Relaxed surfaces of ThCr2Ge2 (I4/mmm)

Miller indices refer to the conventional cell with roughly a = 4.1 Å, c = 10.8 Å. A slab's termination, or an adsorbate's site, needn't be the most stable one. Unless it was free, the lattice is the bulk crystal's, which may come from another functional.

A (103) slab (8 Cr, 8 Ge and 4 Th atoms), relaxed in PBEsol:
20
Lattice="4.0932 0 0 -2.0466 8.1128 0 0 0 24.9841" pbc="T T F"
Ge 0 6.932 7.874
Cr 2.047 1.151 8.494
Th 2.047 4.842 8.544
Ge 0 2.534 8.619
Cr 2.047 8.105 9.119
Cr 0 6.808 10.393
Ge 0 4.283 10.731
Th 2.047 1.922 11.231
Ge 2.047 7.621 11.53
Cr 2.047 5.148 11.824
Cr 0 3.7 13.156
Ge 0 1.227 13.449
Th 0 6.926 13.749
Ge 2.047 4.566 14.249
Cr 2.047 2.041 14.586
Cr 0 0.743 15.86
Th 0 4.006 16.436
Ge 2.047 6.314 16.361
Cr 0 7.698 16.486
Ge 2.047 1.916 17.106

A (104) slab (20 Cr, 20 Ge and 10 Th atoms, net moment 0.3 μB), relaxed in PBEsol with the first 15 atoms held:
50
Lattice="4.0932 0 0 0 19.5076 0 0 0 26.8426" pbc="T T F"
Cr 0 8.925 12.309
Th 2.047 13.802 12.309
Ge 0 16.209 12.261
Cr 0 18.679 12.309
Ge 0 11.395 12.357
Th 0 2.33 13.421
Ge 2.047 4.738 13.373
Cr 2.047 7.207 13.421
Cr 2.047 16.961 13.421
Ge 2.047 19.431 13.469
Cr 0 5.49 14.534
Th 2.047 10.367 14.534
Ge 0 12.774 14.486
Cr 0 15.243 14.534
Ge 0 7.959 14.582
Ge 0 3.342 7.741
Th 2.047 1.307 8.197
Cr 0 5.699 8.262
Ge 2.047 11.309 8.729
Cr 2.047 4.353 8.93
Ge 2.047 6.901 8.86
Th 0 9.176 9.083
Cr 2.047 13.601 9.483
Ge 0 14.894 9.915
Ge 0 19.38 9.89
Cr 0 12.311 10.048
Cr 0 2.381 10.165
Th 2.047 17.148 10.22
Ge 2.047 8.154 11.145
Cr 2.047 0.804 11.152
Ge 2.047 3.319 11.192
Th 0 5.748 11.192
Cr 2.047 10.657 11.195
Ge 2.047 1.387 15.61
Cr 2.047 13.612 15.564
Cr 2.047 3.882 15.706
Ge 2.047 16.08 15.701
Th 0 18.476 15.668
Cr 0 2.487 16.415
Th 2.047 6.988 16.654
Cr 0 11.839 16.781
Ge 0 9.269 16.878
Ge 0 4.811 16.998
Cr 2.047 10.515 17.443
Th 0 15.016 17.734
Cr 2.047 0.334 17.807
Ge 2.047 12.873 18.011
Ge 2.047 17.317 18.003
Ge 0 1.453 18.533
Cr 0 18.547 18.651

A (112) slab (10 Cr, 10 Ge and 5 Th atoms), relaxed in PBEsol:
25
Lattice="5.7887 0 0 0 6.0413 0 0 0 26.9977" pbc="T T F"
Ge 0.001 3.163 7.798
Th 2.895 4.402 8.424
Cr 1.547 1.403 8.629
Cr 4.242 1.403 8.629
Ge 0.001 5.505 8.669
Ge 2.895 2.158 10.514
Cr 1.289 0.245 10.762
Cr 4.501 0.245 10.762
Th 0 3.291 10.986
Ge 2.895 4.504 11.483
Ge 0 0.724 12.871
Th 2.895 1.881 13.499
Cr 1.527 4.902 13.499
Cr 4.262 4.902 13.499
Ge 0 3.038 14.127
Ge 2.895 5.3 15.514
Th 0 0.472 16.012
Cr 1.289 3.518 16.235
Cr 4.501 3.518 16.235
Ge 2.895 1.604 16.484
Ge 0.001 4.299 18.329
Cr 1.547 2.359 18.369
Cr 4.242 2.359 18.369
Th 2.895 5.402 18.574
Ge 0.001 0.599 19.2

A (001) slab (4 Cr, 4 Ge and 2 Th atoms), relaxed in PBEsol with the first 5 atoms held:
10
Lattice="4.0932 0 0 0 4.0932 0 0 0 24.957" pbc="T T F"
Cr 2.047 0 10.461
Cr 0 2.047 10.461
Ge 0 0 11.844
Th 2.047 2.047 13.113
Ge 0 0 14.381
Th 0 0 8.23
Ge 2.047 2.047 8.966
Cr 2.047 0 15.705
Cr 0 2.047 15.704
Ge 2.047 2.047 16.977
